Relaxed point defects in BaRaAlNbO6 (F-43m)

Each is one defect in a periodic cell, named by the atoms that it adds and removes. Nearby atoms may have rearranged, and its site needn't be the most stable one. Unless it was free, the lattice is the bulk crystal's, which may come from another functional.

One interstitial F atom (Al6Ba6FNb6O36Ra6, charge -1), loosely relaxed in r2SCAN:
61
Lattice="4.0188 8.0376 4.0188 -8.0376 4.0188 4.0188 -4.0188 -4.0188 8.0376" pbc="T T T"
Ra -2 1.982 1.99
Al -4.036 0.021 4.031
O -2.034 0.012 4.003
O -4.028 1.982 4.033
O -0.003 2.046 4.006
O -6.035 3.972 4.027
Nb -4.001 4.018 4.027
O -2.026 3.955 4.028
Al -0.048 4.053 4.028
O -0.294 5.915 4.027
Al -7.842 3.847 4.064
O 1.63 7.481 4.22
O -4.006 0.038 6.002
Ba -1.998 2.032 6.033
O -8.001 4.001 5.981
O -0.019 4.016 6.012
Ra -5.994 1.992 6.078
O -4.022 4.04 6.068
Ra -2.039 6.022 6.067
Ba 1.976 5.971 6.137
Ba -5.983 6.061 6.111
O -4.042 8.055 6.052
O -0.117 8.05 6.133
O -6.025 -0.029 8.046
O -1.87 0.258 8.019
O -8.02 1.988 8.039
Nb -8.04 4.028 8.037
O -6.008 4.045 8.043
Al -8.029 -0.023 8.058
Nb -3.96 0.077 8.073
O -4.009 2.149 8.059
Al -4.03 4.023 8.078
O -2.029 4.049 8.078
Nb 0.008 4.008 8.078
O -4.038 6.012 8.073
O -0.004 6.072 8.077
O -6.074 8.08 8.076
Nb -4.046 8.058 8.058
O -2.016 8.052 8.079
O -3.994 10.069 8.066
O -3.445 -1.665 8.179
O -8.03 -0.004 10.02
Ra -10.036 2.04 10.044
Ba -6.058 2.007 10.041
O -8.04 4.031 10.047
O -4.065 4.036 10.043
Ba -2.07 6.098 9.96
O -4.031 0.081 10.123
Ra -2.032 2.054 10.077
O 0.112 3.93 10.056
Ra -6.045 6.036 10.07
O -4.022 8.04 10.105
F -1.035 5.032 11.843
O -8.084 2.034 12.068
O -6.194 4.011 12.079
Nb -4.122 3.964 12.095
Al -8.063 4.055 12.06
O -7.989 6.044 12.055
O -4.006 6.033 12.076
O -5.969 8.032 12.073
Ba -6.003 6.005 14.058

One interstitial F atom (Al6Ba6FNb6O36Ra6, charge +1), loosely relaxed in r2SCAN:
61
Lattice="4.0188 8.0376 4.0188 -8.0376 4.0188 4.0188 -4.0188 -4.0188 8.0376" pbc="T T T"
Ra -2.075 1.972 2.06
O -2.093 -0.032 4.046
O -4.077 1.963 4.043
O -0.053 2.007 4.027
O -6.134 4.014 4.035
Nb -4.088 4.029 4.032
O -2.043 3.998 4.028
Al -0.057 3.998 4.03
O -0.05 5.959 4.036
Ra -6.104 2.008 6.009
Ba -2.048 2.026 5.973
O -8.094 3.979 6.008
O -0.05 3.982 6.012
Ra -2.039 5.99 6.044
O -4.025 7.999 6.035
O -4.077 -0.017 6.067
O -4.068 3.992 6.075
Ba 1.952 5.975 6.056
O -0.042 8.004 6.08
Ba -6.051 5.923 6.2
F -4.294 -2.288 8.024
O -1.77 0.307 7.992
O -8.072 1.937 8.041
Nb -0.053 3.963 8.049
O -6.093 8 8.049
Al -0.054 8.009 8.048
O -2.531 -0.909 8.124
O -6.121 -0.056 8.054
Nb -4.214 0.154 8.056
O -4.098 2.056 8.063
Nb -8.087 3.971 8.068
O -6.043 3.968 8.069
Al -4.057 4.012 8.069
O -2.087 3.961 8.052
O -4.043 5.953 8.069
O -0.058 6.017 8.061
Nb -4.053 7.992 8.052
O -2.014 7.997 8.074
O -4.057 10.021 8.056
Al -4.079 11.901 8.06
O -8.089 -0.031 10.029
Ra -10.094 1.937 9.965
O -4.051 3.981 10.038
Ba -2.069 5.976 10.036
O -4.107 -0.002 10.069
Ba -6.106 2.009 10.109
Ra -2.044 1.982 10.101
O -8.032 3.982 10.07
O -0.053 3.959 10.093
Ra -6.064 6.002 10.063
O -4.05 7.996 10.096
O -8.075 2.033 12.071
O -2.032 3.924 12.09
Al -7.935 4.005 12.08
O -6.075 3.989 12.077
Nb -4.033 3.982 12.081
O -8.023 5.976 12.072
O -4.046 6.016 12.073
O -6.04 7.988 12.056
Al -4.097 7.989 12.059
Ba -6.049 5.997 14.086

One interstitial F atom (Al6Ba6FNb6O36Ra6, charge +3), loosely relaxed in r2SCAN:
61
Lattice="4.0188 8.0376 4.0188 -8.0376 4.0188 4.0188 -4.0188 -4.0188 8.0376" pbc="T T T"
Ra -1.99 2.062 2.022
Al -3.988 0.062 4.047
O -2.014 0.057 4.024
O -4.019 2.058 4.014
O 0.04 2.073 4.011
Al 0.091 4.028 4
Nb -3.799 4.068 4.026
O -1.891 4.051 4.022
F -5.983 4.215 4.027
O 0.068 6.019 4.03
O -4.005 0.063 5.991
Ra -6.005 2.048 6.011
Ba -1.957 1.999 6.034
O -3.977 4.042 6.017
O 0.035 4.037 6.014
O -8.018 4.082 5.958
Ba -6.022 6.051 5.994
Ra -1.924 6.05 6.014
O -3.984 8.038 6.039
O 0.024 8.073 6.083
Ba 1.933 6.07 6.159
O -3.592 10.663 7.74
O -3.996 -1.943 8.038
Al -8.009 0.04 8.036
O -1.941 0.036 8.041
O -6.024 0.063 8.034
Nb -4 0.085 8.033
O -8.019 2.016 8.01
O -3.985 2.09 8.023
O -5.979 4.031 8.014
Al -3.973 3.98 8.022
O -1.996 4.016 8.03
Nb 0.022 4.005 8.008
Nb -7.995 4.058 8.026
O -3.981 5.879 8.035
Nb -3.968 7.775 7.985
O -6.03 7.957 8.016
O -2.015 8.071 8.043
Al -4.183 -3.706 8.097
O -0.006 6.089 8.085
O -4.396 9.788 8.352
O -8.004 0.038 10.038
Ra -1.973 2.005 10.042
Ra -9.996 2.068 10.035
Ba -6.001 2.055 10.017
O -3.984 4.012 10.031
O -3.984 0.056 10.066
O -8.001 4.047 10.066
O 0.002 4.137 10.107
Ra -6.018 6.021 10.073
Ba -1.973 6.065 10.059
O -3.993 7.996 10.078
Al -8.009 4.018 12.047
Nb -3.993 4.013 12.019
O -3.972 6.092 12.032
O -7.979 2.063 12.062
O -6.021 4.026 12.065
O -1.969 4.073 12.068
O -7.994 6.019 12.094
O -5.987 8.065 12.079
Ba -5.889 6.026 13.97

One interstitial F atom (Al6Ba6FNb6O36Ra6, atomic moments summing to 0.9 μB), loosely relaxed in r2SCAN:
61
Lattice="4.0188 8.0376 4.0188 -8.0376 4.0188 4.0188 -4.0188 -4.0188 8.0376" pbc="T T T"
Ra -1.986 2.038 2.036
O -1.998 0.048 4.032
Al -4.012 0.055 4.029
O -4.012 2.005 4.043
O 0.033 2.075 4.036
O -1.995 3.941 4.049
O -6.004 4.042 4.036
Nb -3.968 4.046 4.045
Al -0.007 4.015 4.038
Al -7.85 4.076 4.03
O -0.445 5.838 3.995
O 1.249 6.81 4.128
O -3.991 0.038 6.003
O 0.021 4.036 6.036
O -7.982 4.072 6.009
O -4.008 8.081 6.026
Ra -5.991 2.039 6.056
Ba -1.995 2.034 6.054
O -3.997 4.058 6.082
Ba -5.978 6.079 6.057
Ra -2.028 6.054 6.105
O -0.031 8.104 6.092
Ba 2.078 6.016 6.229
O -6.02 -0.004 8.043
Nb -3.976 0.014 8.049
O -1.918 0.06 8.026
O -3.999 2.087 8.049
Nb -7.996 4.068 8.049
O -3.809 -1.937 8.057
Al -7.996 0.011 8.064
O -7.984 2.021 8.059
Nb 0.026 4.044 8.064
O -5.968 4.065 8.058
Al -4.007 4.051 8.066
O -2.015 4.065 8.068
O -4.017 6.06 8.074
O 0.025 6.095 8.062
O -6.059 8.092 8.061
Nb -4.038 8.122 8.059
O -1.985 8.091 8.063
O -3.999 10.154 8.06
O -8.002 0.019 10.028
Ba -6.042 2.021 9.998
Ra -1.972 2.037 9.964
Ra -6.012 6.081 10.049
Ba -1.995 6.114 10
O -3.988 0.007 10.071
Ra -9.993 2.057 10.052
O -8.002 4.06 10.081
O -4.017 4.063 10.051
O 0.083 4.057 10.085
O -3.998 8.077 10.109
F -1.57 4.549 11.977
O -8.008 2.06 12.07
Al -8.032 4.047 12.062
O -6.107 4.053 12.081
Nb -4.148 4.08 12.077
O -7.995 6.039 12.063
O -3.976 6.067 12.075
O -5.958 8.043 12.092
Ba -6.01 6.074 14.102

One interstitial F atom (Al6Ba6FNb6O36Ra6, charge +2, atomic moments summing to 0.9 μB), loosely relaxed in r2SCAN:
61
Lattice="4.0188 8.0376 4.0188 -8.0376 4.0188 4.0188 -4.0188 -4.0188 8.0376" pbc="T T T"
Ra -2.082 1.962 2.061
O -0.054 2.003 4.026
O -6.135 4.022 4.037
Nb -4.087 4.024 4.033
O -2.035 3.995 4.02
Al -0.049 3.992 4.043
O -0.04 5.948 4.019
O -2.095 -0.032 4.063
O -4.074 1.956 4.053
Ra -6.124 2.017 5.987
Ba -2.052 2.055 5.953
O -8.101 3.974 6.015
O -0.047 3.977 6.016
O -4.037 7.995 6.016
O -4.075 -0.032 6.093
O -4.071 3.985 6.082
Ra -2.027 5.99 6.057
Ba 1.94 5.97 6.055
O -0.027 8 6.075
Ba -6.052 5.894 6.203
F -4.242 -2.257 8.033
Nb -4.308 0.173 8.046
O -1.688 0.3 7.962
Nb -8.106 3.97 8.047
O -6.095 7.993 8.033
Al -0.058 8.002 8.036
O -4.064 10.02 8.049
Al -4.08 11.906 8.047
O -2.47 -0.807 8.123
O -6.176 -0.045 8.053
O -8.087 1.942 8.055
O -4.104 2.046 8.059
O -2.088 3.948 8.055
O -6.057 3.956 8.084
Al -4.062 4.02 8.072
Nb -0.062 3.961 8.051
O -4.051 5.951 8.066
O -0.054 6.021 8.07
Nb -4.057 7.985 8.058
O -2.017 7.998 8.073
O -8.092 -0.036 10.038
O -4.091 -0.031 10.025
Ra -10.104 1.904 9.96
O -4.049 3.976 10.034
Ba -2.077 5.973 10.023
Ba -6.115 2.014 10.124
Ra -2.046 1.989 10.11
O -8.062 3.989 10.108
O -0.057 3.967 10.095
Ra -6.067 6.006 10.064
O -4.064 7.999 10.087
O -8.07 2.029 12.077
O -2.017 3.938 12.075
Al -7.863 3.994 12.104
O -6.049 3.982 12.077
Nb -4.019 3.981 12.079
O -8.007 5.982 12.09
O -4.047 6.012 12.068
O -6.038 8 12.069
Al -4.126 7.987 12.064
Ba -6.043 5.991 14.094
